Relaxed point defects in Cs2Ga2As2O (C2/m)

Each is one defect in a periodic cell, named by the atoms that it adds and removes. Nearby atoms may have rearranged, and its site needn't be the most stable one. Unless it was free, the lattice is the bulk crystal's, which may come from another functional.

Ga in place of one As atom (As15Cs16Ga17O8, charge -2), loosely relaxed in r2SCAN+rVV10:
56
Lattice="4.3032 -8.17 -7.2547 -4.3032 -8.17 7.2547 -12.2896 0 0.0378" pbc="T T T"
Ga -6.122 -8.164 -6.831
As 0.833 -8.166 -5.678
Cs -8.601 -10.251 -4.839
Cs -2.488 -8.16 -4.848
Cs -8.606 -6.077 -4.829
Cs -5.52 -12.226 -2.355
Cs 0.641 -10.237 -2.41
Cs 0.646 -6.125 -2.389
Cs -5.516 -4.135 -2.354
Cs -5.501 -8.183 -2.343
Ga -8.858 -8.177 -1.763
As -2.664 -14.303 -1.575
As -2.673 -10.223 -1.571
As -2.665 -6.127 -1.572
As -2.666 -2.055 -1.58
As -8.816 -12.283 -1.534
As -8.827 -4.062 -1.528
Ga -7.999 -14.297 -0.38
Ga -1.819 -12.257 -0.369
Ga -7.957 -10.082 -0.433
Ga -7.956 -6.267 -0.434
Ga -1.823 -4.093 -0.366
Ga -7.996 -2.05 -0.382
Ga -1.876 -8.175 -0.346
O -6.143 -14.315 0.023
O -12.265 -12.251 0.004
O -12.27 -4.088 0.019
O -6.142 -2.026 0.024
O -6.108 -10.304 0.09
O -0.091 -8.168 0.12
O -6.109 -6.032 0.094
Ga -10.442 -8.169 0.246
Ga -4.303 -14.295 0.386
Ga -10.409 -12.202 0.437
Ga -4.286 -10.226 0.421
Ga -4.285 -6.108 0.42
Ga -10.411 -4.129 0.444
Ga -4.302 -2.042 0.386
As -9.601 -14.301 1.62
As -3.441 -12.271 1.61
As -3.505 -8.166 1.634
As -3.444 -4.066 1.614
As -9.596 -2.029 1.616
As -9.637 -10.203 1.669
As -9.638 -6.132 1.666
Cs -6.81 -12.226 2.352
Cs -12.936 -10.176 2.422
Cs -6.832 -8.161 2.372
Cs -12.933 -6.141 2.427
Cs -6.813 -4.101 2.357
Cs -9.817 -8.183 4.844
Cs -3.642 -10.232 4.88
Cs -3.641 -6.126 4.879
As -13.112 -8.173 5.694
Ga -6.129 -8.178 6.876
O -16.574 -8.172 7.268

Ga in place of one Cs atom (As16Cs15Ga17O8, charge +2), loosely relaxed in r2SCAN+rVV10:
56
Lattice="4.3032 -8.17 -7.2547 -4.3032 -8.17 7.2547 -12.2896 0 0.0378" pbc="T T T"
Ga -6.173 -8.17 -6.89
As 0.818 -8.172 -5.677
Cs -8.619 -10.212 -4.952
Cs -8.627 -6.119 -4.925
Cs -2.6 -8.164 -4.738
Cs -5.485 -12.166 -2.451
Cs -5.486 -4.194 -2.458
Cs 0.705 -10.163 -2.38
Cs 0.703 -6.194 -2.383
As -8.265 -8.178 -1.964
As -2.698 -14.272 -1.595
As -8.803 -12.272 -1.603
As -2.681 -10.149 -1.62
As -2.667 -6.195 -1.62
As -8.802 -4.08 -1.599
As -2.688 -2.068 -1.595
Ga -6.129 -8.18 -1.025
Ga -8.069 -10.22 -0.476
Ga -8.064 -6.134 -0.484
Ga -7.977 -14.327 -0.358
Ga -1.85 -12.238 -0.425
Ga -1.828 -8.172 -0.359
Ga -1.854 -4.114 -0.425
Ga -7.977 -2.021 -0.364
O -0.004 -12.192 -0.061
O -6.082 -9.805 -0.089
O -6.07 -6.547 -0.106
O -0.006 -4.143 -0.063
O -6.151 -14.253 0.001
O -6.149 -2.083 -0.013
O -12.257 -8.167 0.057
Ga -10.465 -12.313 0.336
Ga -10.467 -4.024 0.331
Ga -4.32 -14.309 0.369
Ga -4.155 -10.168 0.398
Ga -4.152 -6.165 0.393
Ga -4.32 -2.032 0.364
Ga -10.587 -8.165 0.765
As -9.567 -10.219 1.508
As -9.562 -6.114 1.5
As -9.628 -14.305 1.565
As -3.496 -12.248 1.552
As -3.508 -4.089 1.568
As -9.622 -2.039 1.56
As -3.395 -8.165 1.66
Cs -6.79 -12.3 2.429
Cs -6.796 -4.016 2.433
Cs -12.924 -10.309 2.503
Cs -12.924 -6.008 2.499
Cs -6.754 -8.158 2.678
Cs -3.678 -10.224 4.843
Cs -3.677 -6.13 4.845
Cs -9.828 -8.18 4.926
As -13.131 -8.17 5.67
Ga -6.17 -8.173 6.846
O -4.324 -8.169 7.192

Ga in place of one Cs atom (As16Cs15Ga17O8, charge +1, atomic moments summing to 0.6 μB), relaxed in r2SCAN+rVV10:
56
Lattice="4.3032 -8.17 -7.2547 -4.3032 -8.17 7.2547 -12.2896 0 0.0378" pbc="T T T"
Ga -6.164 -8.169 -6.883
As 0.8 -8.168 -5.683
Cs -8.616 -10.188 -4.879
Cs -8.62 -6.141 -4.878
Cs -2.636 -8.165 -4.722
Cs -5.486 -12.14 -2.426
Cs 0.673 -10.199 -2.424
Cs 0.67 -6.159 -2.429
Cs -5.487 -4.219 -2.431
As -8.583 -8.174 -1.738
As -2.69 -14.272 -1.585
As -8.792 -12.245 -1.578
As -2.657 -10.17 -1.598
As -2.666 -6.173 -1.596
As -8.792 -4.104 -1.586
As -2.691 -2.078 -1.585
Ga -6.093 -8.172 -1.296
Ga -7.982 -14.318 -0.366
Ga -1.835 -12.229 -0.408
Ga -8.028 -10.225 -0.389
Ga -1.793 -8.171 -0.385
Ga -8.031 -6.121 -0.388
Ga -1.835 -4.121 -0.409
Ga -7.986 -2.032 -0.365
O -6.109 -9.801 -0.135
O -6.107 -6.541 -0.14
O -6.154 -14.251 -0.006
O 0.01 -12.21 -0.028
O -12.221 -8.165 0.014
O 0.01 -4.127 -0.031
O -6.155 -2.089 -0.013
Ga -4.321 -14.292 0.37
Ga -10.446 -12.286 0.374
Ga -4.215 -10.141 0.354
Ga -4.218 -6.194 0.358
Ga -10.445 -4.052 0.369
Ga -4.324 -2.045 0.369
Ga -10.455 -8.167 0.561
As -3.498 -12.222 1.549
As -3.503 -4.112 1.55
As -9.621 -14.298 1.574
As -9.565 -10.213 1.582
As -3.389 -8.168 1.629
As -9.568 -6.122 1.584
As -9.629 -2.041 1.576
Cs -6.788 -12.306 2.44
Cs -6.791 -4.013 2.442
Cs -12.9 -10.26 2.459
Cs -6.725 -8.161 2.544
Cs -12.9 -6.066 2.458
Cs -3.664 -10.23 4.848
Cs -9.794 -8.181 4.904
Cs -3.663 -6.127 4.851
As -13.119 -8.175 5.662
Ga -6.168 -8.176 6.848
O -4.321 -8.171 7.208

One Cs vacancy (As32Cs31Ga32O16, charge -1), relaxed in r2SCAN+rVV10:
111
Lattice="-12.2896 8.17 0.0378 -12.2896 -8.17 0.0378 -8.6065 0 14.5094" pbc="T T T"
O -6.15 -2.039 0.021
O -6.15 2.037 0.021
O -12.304 -0.001 0.06
Ga -10.453 -4.09 0.395
Ga -16.614 -2.039 0.444
Ga -4.309 -2.042 0.4
Ga -22.738 -0.001 0.431
Ga -10.457 -0.001 0.42
Ga -16.614 2.036 0.445
Ga -4.309 2.04 0.4
Ga -10.453 4.088 0.395
As -15.761 -4.09 1.631
As -21.906 -2.046 1.607
As -9.62 -2.049 1.603
As -15.801 -0.001 1.649
As -3.466 0 1.593
As -21.906 2.045 1.608
As -9.62 2.048 1.603
As -15.761 4.088 1.631
Cs -19.089 -4.073 2.449
Cs -12.939 -2.049 2.44
Cs -6.797 0 2.411
Cs -12.939 2.049 2.44
Cs -19.089 4.073 2.448
Cs -12.889 -6.156 2.476
Cs -12.889 6.156 2.476
Cs -19.226 0 2.608
Cs -15.925 -6.136 4.916
Cs -9.807 -4.23 4.878
Cs -15.956 -2.046 4.919
Cs -9.794 -0.001 4.893
Cs -15.955 2.045 4.919
Cs -9.807 4.227 4.878
Cs -15.924 6.134 4.916
As -13.117 -4.095 5.714
As -6.975 -2.059 5.673
As -19.287 -2.018 5.741
As -25.298 0 5.745
As -13.119 0 5.712
As -19.286 2.017 5.742
As -6.975 2.058 5.672
As -13.116 4.095 5.714
Ga -18.43 -4.062 6.914
Ga -12.276 -2.055 6.894
Ga -18.433 0 6.936
Ga -6.132 0 6.853
Ga -12.276 2.055 6.893
Ga -18.43 4.062 6.915
Ga -24.534 -2.026 6.954
Ga -24.534 2.027 6.955
O -4.28 0 7.212
O -16.581 -4.079 7.284
O -10.439 -2.039 7.275
O -16.583 0 7.305
O -10.439 2.038 7.275
O -16.581 4.079 7.285
O -22.757 -2.153 7.505
O -22.757 2.154 7.506
Ga -8.594 -2.063 7.638
Ga -8.594 2.062 7.638
Ga -14.74 -4.089 7.669
Ga -20.907 -2.006 7.687
Ga -27.007 -0.001 7.676
Ga -14.74 0 7.674
Ga -20.907 2.005 7.688
Ga -14.74 4.09 7.669
As -7.758 0 8.813
As -20.044 -4.078 8.876
As -26.204 -2.041 8.896
As -13.901 -2.043 8.861
As -20.047 0 8.914
As -26.205 2.041 8.896
As -13.901 2.043 8.861
As -20.044 4.078 8.877
Cs -11.076 0 9.648
Cs -17.236 -6.132 9.665
Cs -23.366 -4.095 9.724
Cs -17.231 -2.046 9.683
Cs -23.377 0.001 9.719
Cs -17.231 2.047 9.683
Cs -23.366 4.097 9.725
Cs -17.236 6.133 9.667
Cs -20.253 -6.126 12.146
Cs -14.107 -4.091 12.137
Cs -14.113 -0.002 12.132
Cs -14.107 4.088 12.136
Cs -20.254 6.123 12.147
Cs -20.263 -2.043 12.153
Cs -26.4 -0.002 12.175
Cs -20.263 2.04 12.153
As -17.43 -4.076 12.943
As -11.292 -2.04 12.95
As -11.292 2.037 12.95
As -17.43 4.074 12.943
As -23.584 -2.041 13.003
As -29.719 -0.001 12.974
As -17.438 -0.001 12.966
As -23.584 2.038 13.003
Ga -10.45 -0.001 14.143
Ga -22.745 -4.09 14.183
Ga -28.891 -2.042 14.18
Ga -16.6 -2.046 14.153
Ga -22.754 -0.001 14.2
Ga -28.891 2.04 14.18
Ga -16.6 2.045 14.153
Ga -22.745 4.088 14.183
O -20.903 -4.08 14.539
O -8.609 -0.001 14.498
O -20.903 4.079 14.539
O -27.05 -2.064 14.551
O -27.051 2.061 14.552
